Relaxed crystal structures

Zr12Ta8C20N (R3m), no spin, relaxed in r2SCAN:
{"group": "R3m", "cell": {"a": 6.535, "c": 40.3}, "sites": [["Zr", "3a", 0, 0, 0], ["Zr", "9b", 0.4999, 0.5001, 0.0002], ["Zr", "3a", 0, 0, 0.2014], ["Zr", "9b", 0.4998, 0.5002, 0.2014], ["Zr", "3a", 0, 0, 0.8007], ["Zr", "9b", 0.5025, 0.4975, 0.7993], ["Ta", "3a", 0, 0, 0.3989], ["Ta", "9b", 0.5008, 0.4992, 0.3995], ["Ta", "3a", 0, 0, 0.6013], ["Ta", "9b", 0.4995, 0.5005, 0.601], ["C", "3a", 0, 0, 0.5002], ["C", "9b", 0.4856, 0.5144, 0.5031], ["C", "3a", 0, 0, 0.0919], ["C", "9b", 0.4992, 0.5008, 0.0969], ["C", "3a", 0, 0, 0.9046], ["C", "9b", 0.4987, 0.5013, 0.9041], ["C", "3a", 0, 0, 0.299], ["C", "9b", 0.4996, 0.5004, 0.2989], ["C", "3a", 0, 0, 0.7014], ["C", "9b", 0.5007, 0.4993, 0.7013], ["N", "3a", 0, 0, 0.1493]]}

Zr21Ta14C35O (R3), no spin, relaxed in r2SCAN:
{"group": "R3", "cell": {"a": 8.578, "c": 40.382}, "sites": [["Zr", "3a", 0, 0, 0], ["Zr", "9b", 0.1423, 0.429, 0.0012], ["Zr", "9b", 0.8558, 0.5712, 0.0012], ["Zr", "3a", 0, 0, 0.2129], ["Zr", "9b", 0.1364, 0.4237, 0.2032], ["Zr", "9b", 0.8561, 0.5711, 0.2019], ["Zr", "3a", 0, 0, 0.8001], ["Zr", "9b", 0.1358, 0.4211, 0.7974], ["Zr", "9b", 0.864, 0.577, 0.7984], ["Ta", "3a", 0, 0, 0.4007], ["Ta", "9b", 0.1456, 0.431, 0.4004], ["Ta", "9b", 0.8552, 0.5704, 0.3997], ["Ta", "3a", 0, 0, 0.6013], ["Ta", "9b", 0.1437, 0.4294, 0.6012], ["Ta", "9b", 0.8662, 0.5784, 0.6032], ["O", "3a", 0, 0, 0.5008], ["C", "9b", 0.1439, 0.4225, 0.5006], ["C", "9b", 0.8296, 0.5366, 0.5016], ["C", "3a", 0, 0, 0.0947], ["C", "9b", 0.1439, 0.4334, 0.0981], ["C", "9b", 0.8579, 0.5704, 0.0979], ["C", "3a", 0, 0, 0.9036], ["C", "9b", 0.1368, 0.422, 0.9056], ["C", "9b", 0.8573, 0.571, 0.9034], ["C", "3a", 0, 0, 0.3002], ["C", "9b", 0.1434, 0.4294, 0.2998], ["C", "9b", 0.8572, 0.5718, 0.3001], ["C", "3a", 0, 0, 0.7022], ["C", "9b", 0.1427, 0.4284, 0.7022], ["C", "9b", 0.8582, 0.5712, 0.7022], ["C", "3a", 0, 0, 0.1619]]}
